Relaxed structures: Fm-3m Pt(100) on Fd-3m LaPt2(100)

4 cells of Pt(100) on 1 of LaPt2(100), with [01-1] along [011]; the film is strained by −0.9% and −0.9% in the plane and +1.5% along its normal. The learned potential PET-MAD placed the film on the substrate, for up to three pairs of terminations. DFT then relaxed up to 6 Å on each side of the interface, with the rest of the substrate held and the rest of the film rigid, and the same atoms of each slab alone.

The interface (6 La and 36 Pt atoms), relaxed in r2SCAN+rVV10:
42
Lattice="5.516 0 0 0 5.516 0 0 0 35.84" pbc="T T F"
La 5.508 0.01 6.726
Pt 1.435 2.755 7.675
Pt 4.078 2.763 7.671
La 2.753 0.004 8.623
Pt 5.51 1.363 9.542
Pt 0 4.152 9.544
La 2.759 2.763 10.56
Pt 1.385 0.001 11.517
Pt 4.141 0 11.525
La 0.001 2.756 12.544
Pt 2.76 1.377 13.439
Pt 2.76 4.14 13.441
La 0.004 5.514 14.508
Pt 1.38 2.757 15.327
Pt 4.143 2.757 15.327
La 2.762 0.004 16.73
Pt 0.004 1.375 17.228
Pt 0.004 4.136 17.228
Pt 1.419 2.752 19.18
Pt 4.109 2.752 19.181
Pt 1.384 5.51 19.233
Pt 4.143 5.51 19.233
Pt 0.006 1.387 21.242
Pt 2.764 1.381 21.193
Pt 0.007 4.115 21.242
Pt 2.764 4.121 21.193
Pt 1.391 2.751 23.214
Pt 4.137 2.751 23.214
Pt 1.39 5.509 23.193
Pt 4.137 5.509 23.193
Pt 0.004 1.373 25.178
Pt 2.762 1.373 25.178
Pt 0.004 4.13 25.178
Pt 2.762 4.13 25.178
Pt 1.383 2.751 27.167
Pt 4.141 2.751 27.167
Pt 1.383 5.509 27.167
Pt 4.141 5.509 27.167
Pt 0.005 1.375 29.105
Pt 2.763 1.375 29.105
Pt 0.005 4.133 29.105
Pt 2.763 4.133 29.105

The slab of Fd-3m LaPt2(100) alone (6 La and 12 Pt atoms), relaxed in r2SCAN+rVV10:
18
Lattice="5.516 0 0 0 5.516 0 0 0 24" pbc="T T F"
La 5.508 0.01 6.776
Pt 1.435 2.755 7.725
Pt 4.078 2.763 7.721
La 2.753 0.004 8.673
Pt 5.51 1.363 9.592
Pt 0 4.152 9.595
La 2.759 2.763 10.61
Pt 1.385 0.001 11.568
Pt 4.141 0 11.575
La 0.001 2.759 12.554
Pt 2.758 1.384 13.498
Pt 2.757 4.131 13.496
La 0.001 0.002 14.554
Pt 1.384 2.759 15.389
Pt 4.136 2.76 15.386
La 2.758 0.011 16.855
Pt 0.001 1.336 17.2
Pt 0.003 4.191 17.195

The strained slab of Fm-3m Pt(100) alone (24 Pt atoms), relaxed in r2SCAN+rVV10:
24
Lattice="5.516 0 0 0 5.516 0 0 0 23.04" pbc="T T F"
Pt 1.392 2.75 6.603
Pt 4.15 2.75 6.603
Pt 1.392 5.508 6.603
Pt 4.15 5.508 6.603
Pt 0.013 1.37 8.544
Pt 2.772 1.37 8.544
Pt 0.013 4.128 8.544
Pt 2.772 4.128 8.544
Pt 1.393 2.748 10.52
Pt 4.151 2.748 10.52
Pt 1.393 5.506 10.52
Pt 4.151 5.506 10.52
Pt 0.015 1.367 12.51
Pt 2.773 1.367 12.51
Pt 0.015 4.125 12.51
Pt 2.773 4.125 12.51
Pt 1.394 2.746 14.498
Pt 4.152 2.746 14.498
Pt 1.394 5.504 14.498
Pt 4.152 5.504 14.498
Pt 0.016 1.369 16.438
Pt 2.774 1.369 16.438
Pt 0.016 4.127 16.438
Pt 2.774 4.127 16.438

The interface (6 La and 36 Pt atoms), relaxed in r2SCAN+rVV10:
42
Lattice="5.516 0 0 0 5.516 0 0 0 35.84" pbc="T T F"
Pt 4.07 2.756 6.949
Pt 1.449 2.758 6.952
La 2.767 0.006 7.242
Pt 0.001 1.368 8.771
Pt 0.003 4.144 8.776
La 2.758 2.76 9.6
Pt 1.393 0.001 10.657
Pt 4.134 5.514 10.663
La 0 2.758 11.618
Pt 2.759 1.361 12.598
Pt 2.758 4.157 12.6
La 0.002 0 13.636
Pt 1.345 2.758 14.452
Pt 4.171 2.759 14.453
La 2.759 0.001 15.648
Pt 0 1.382 16.504
Pt 0 4.136 16.504
La 2.757 2.76 17.095
Pt 1.336 1.313 18.974
Pt 4.177 1.313 18.974
Pt 1.336 4.207 18.974
Pt 4.177 4.207 18.973
Pt 2.756 0.002 21.016
Pt 2.756 2.76 20.957
Pt 5.514 2.76 21.002
Pt 5.514 0.002 21.096
Pt 1.385 1.391 23.008
Pt 4.127 1.391 23.008
Pt 1.385 4.129 23.008
Pt 4.127 4.129 23.008
Pt 2.756 0.002 24.983
Pt 5.514 0.002 24.983
Pt 2.756 2.76 24.983
Pt 5.514 2.76 24.983
Pt 1.378 1.38 26.971
Pt 4.136 1.38 26.971
Pt 1.378 4.138 26.971
Pt 4.136 4.138 26.971
Pt 2.757 0.004 28.91
Pt 5.515 0.004 28.91
Pt 2.757 2.762 28.91
Pt 5.515 2.762 28.91

The slab of Fd-3m LaPt2(100) alone (6 La and 12 Pt atoms), relaxed in r2SCAN+rVV10:
18
Lattice="5.516 0 0 0 5.516 0 0 0 24" pbc="T T F"
Pt 1.449 2.758 6.717
Pt 4.07 2.756 6.715
La 2.767 0.006 7.008
Pt 0.001 1.368 8.536
Pt 0.003 4.144 8.542
La 2.758 2.76 9.366
Pt 1.393 0.001 10.422
Pt 4.134 5.514 10.429
La 0 2.758 11.383
Pt 2.782 1.38 12.365
Pt 2.781 4.131 12.362
La 0.035 0 13.305
Pt 1.317 2.756 14.256
Pt 4.043 2.757 14.425
La 2.801 5.511 15.203
Pt 0.023 1.314 16.217
Pt 0.024 4.199 16.217
La 2.344 2.752 17.14

The interface (6 La and 36 Pt atoms), relaxed in r2SCAN+rVV10:
42
Lattice="5.516 0 0 0 5.516 0 0 0 35.84" pbc="T T F"
Pt 1.718 2.746 6.602
La 2.91 0.008 6.91
Pt 5.426 1.399 8.118
Pt 5.442 4.11 8.127
La 2.848 2.764 9.089
Pt 1.368 0.004 10.014
Pt 4.111 5.514 10.041
La 0.047 2.755 11.007
Pt 2.758 1.379 11.99
Pt 2.758 4.137 11.99
La 0.02 5.513 13.004
Pt 1.349 2.756 13.861
Pt 4.115 2.755 13.919
La 2.872 5.51 14.985
Pt 0.043 1.368 15.791
Pt 0.042 4.135 15.794
La 3.074 2.75 17.126
Pt 1.485 5.51 17.497
Pt 5.37 1.387 19.255
Pt 5.369 4.11 19.251
Pt 2.656 1.349 19.478
Pt 2.654 4.148 19.478
Pt 1.228 2.748 21.37
Pt 4.041 2.748 21.366
Pt 1.228 5.505 21.417
Pt 4.061 5.505 21.395
Pt 2.649 1.372 23.36
Pt 5.405 1.372 23.383
Pt 2.649 4.122 23.36
Pt 5.405 4.122 23.383
Pt 1.272 2.746 25.348
Pt 4.03 2.746 25.348
Pt 1.272 5.504 25.348
Pt 4.03 5.504 25.348
Pt 2.651 1.367 27.337
Pt 5.409 1.367 27.337
Pt 2.651 4.125 27.337
Pt 5.409 4.125 27.337
Pt 1.272 2.748 29.276
Pt 4.03 2.748 29.276
Pt 1.272 5.506 29.276
Pt 4.03 5.506 29.276

The slab of Fd-3m LaPt2(100) alone (6 La and 12 Pt atoms), relaxed in r2SCAN+rVV10:
18
Lattice="5.516 0 0 0 5.516 0 0 0 24" pbc="T T F"
Pt 1.718 2.746 6.615
La 2.91 0.008 6.923
Pt 5.426 1.399 8.132
Pt 5.442 4.11 8.14
La 2.848 2.764 9.102
Pt 1.368 0.004 10.027
Pt 4.111 5.514 10.054
La 0.047 2.755 11.02
Pt 2.758 1.379 12.003
Pt 2.758 4.137 12.003
La 0.02 5.512 12.96
Pt 4.148 2.758 13.929
Pt 1.397 2.757 13.991
La 2.832 5.515 14.869
Pt 5.434 1.35 15.851
Pt 5.436 4.167 15.851
La 2.889 2.756 17.013
Pt 1.718 0.003 17.364
